Relaxed structures: Fm-3m K2PtCl6(110) on F-43m InSb(110)

1 cell of K2PtCl6(110) on 2 of InSb(110), with [1-10] along [001]; the film is strained by −4.5% and −4.5% in the plane and +4.8% along its normal. The learned potential PET-MAD placed the film on the substrate, for up to three pairs of terminations. DFT then relaxed up to 6 Å on each side of the interface, with the rest of the substrate held and the rest of the film rigid, and the same atoms of each slab alone.

The interface (36 Cl, 20 In, 12 K, 6 Pt and 20 Sb atoms), relaxed in r2SCAN+rVV10:
94
Lattice="0 6.5275 0 -9.2313 0 0 0 0 60.48" pbc="T T F"
Sb -4.616 5.098 7.93
Sb 0 5.098 7.93
In -6.927 3.734 8.747
In -2.311 3.734 8.747
In -9.225 6.472 10.431
In -4.609 6.472 10.431
Sb -6.917 1.583 10.525
Sb -2.302 1.583 10.525
In -6.923 3.264 12.799
In -2.308 3.264 12.799
Sb -4.616 4.896 12.799
Sb 0 4.896 12.799
In -4.616 0 15.107
In 0 0 15.107
Sb -6.923 1.632 15.107
Sb -2.308 1.632 15.107
In -6.923 3.264 17.415
In -2.308 3.264 17.415
Sb -4.616 4.896 17.415
Sb 0 4.896 17.415
In -4.616 0 19.723
In 0 0 19.723
Sb -6.923 1.632 19.723
Sb -2.308 1.632 19.723
In -6.923 3.264 22.031
In -2.308 3.264 22.031
Sb -4.616 4.896 22.031
Sb 0 4.896 22.031
In -4.616 0 24.338
In 0 0 24.338
Sb -6.923 1.632 24.338
Sb -2.308 1.632 24.338
Sb -0.003 4.801 26.557
In -6.896 3.202 26.723
In -2.342 3.202 26.723
Sb -4.619 4.895 26.656
In -0.005 0.436 28.306
In -4.62 0.362 28.699
Sb -6.995 1.835 29.181
Sb -2.246 1.835 29.182
Cl -4.61 5.163 30.859
Cl -4.625 1.877 31.697
Cl -6.969 6.37 32.841
Pt -4.63 6.414 32.877
Cl -2.291 6.386 32.881
K -7.046 3.043 33.197
K -2.204 3.053 33.192
Cl -4.63 4.537 34.262
Cl -4.651 1.156 34.834
Cl -9.228 1.45 34.895
Cl -0.011 4.71 34.868
Cl -2.34 3.082 36.527
Cl -6.918 3.106 36.551
Pt -0.013 3.093 36.552
K -2.355 6.331 36.636
K -6.912 6.333 36.661
Cl -0.008 1.495 38.238
Cl -0.034 4.706 38.229
Cl -4.636 1.434 38.455
Cl -4.614 4.75 38.462
K -6.967 3.101 40.136
K -2.296 3.091 40.141
Cl -6.947 6.361 40.13
Pt -4.63 6.359 40.136
Cl -2.313 6.35 40.143
Cl -4.649 1.442 41.81
Cl -4.623 4.759 41.819
Cl -9.23 1.487 42.043
Cl -0.02 4.698 42.036
Cl -6.929 3.087 43.724
Cl -2.332 3.097 43.711
Pt -0.014 3.095 43.717
K -6.911 6.355 43.722
K -2.351 6.365 43.717
Cl -0.008 1.495 45.4
Cl -0.034 4.706 45.391
Cl -4.636 1.434 45.616
Cl -4.614 4.75 45.624
K -6.986 3.095 47.275
K -2.278 3.097 47.286
Cl -6.953 6.345 47.276
Pt -4.634 6.36 47.301
Cl -2.313 6.369 47.308
Cl -4.656 1.441 48.982
Cl -4.638 4.758 48.99
Cl -9.219 1.507 49.197
Cl -9.227 4.676 49.196
K -7.043 6.358 50.732
K -2.215 6.361 50.694
Cl -2.347 3.09 50.896
Pt -0.013 3.093 50.919
Cl -6.909 3.094 50.96
Cl -0.034 1.457 52.554
Cl -0.04 4.73 52.553

The strained slab of Fm-3m K2PtCl6(110) alone (36 Cl, 12 K and 6 Pt atoms), relaxed in r2SCAN+rVV10:
54
Lattice="0 6.5275 0 -9.2313 0 0 0 0 34.56" pbc="T T F"
Cl -4.689 1.469 6.67
Cl -4.684 4.723 6.67
Cl -2.297 6.364 8.204
Pt -4.628 6.36 8.295
K -2.443 3.095 8.431
Cl -6.955 6.356 8.389
K -6.81 3.097 8.536
Cl -4.575 1.421 10.014
Cl -4.568 4.771 10.014
Cl -0.055 1.492 10.238
Cl -0.073 4.698 10.229
Cl -6.944 3.112 11.878
Pt -0.034 3.1 11.91
K -6.885 6.367 11.879
K -2.377 6.36 11.921
Cl -2.346 3.087 11.95
Cl -0.006 1.499 13.589
Cl -0.032 4.71 13.58
Cl -4.634 1.438 13.806
Cl -4.612 4.755 13.813
K -6.965 3.105 15.487
K -2.294 3.095 15.492
Cl -6.945 6.365 15.481
Pt -4.628 6.363 15.487
Cl -2.311 6.354 15.494
Cl -4.647 1.446 17.161
Cl -4.622 4.763 17.17
Cl -9.228 1.491 17.394
Cl -0.018 4.702 17.387
Cl -6.927 3.091 19.075
Cl -2.33 3.101 19.062
Pt -0.012 3.099 19.068
K -6.91 6.359 19.073
K -2.349 6.369 19.068
Cl -0.032 4.71 20.742
Cl -0.006 1.499 20.751
Cl -4.634 1.438 20.968
Cl -4.612 4.755 20.975
K -6.984 3.099 22.626
K -2.276 3.102 22.637
Cl -6.951 6.349 22.628
Pt -4.632 6.364 22.652
Cl -2.311 6.373 22.659
Cl -4.654 1.446 24.333
Cl -4.636 4.762 24.341
Cl -9.217 1.511 24.549
Cl -9.226 4.681 24.547
K -2.213 6.366 26.045
K -7.042 6.362 26.083
Cl -2.345 3.094 26.247
Cl -6.907 3.098 26.312
Pt -0.011 3.097 26.27
Cl -0.032 1.461 27.905
Cl -0.038 4.734 27.905
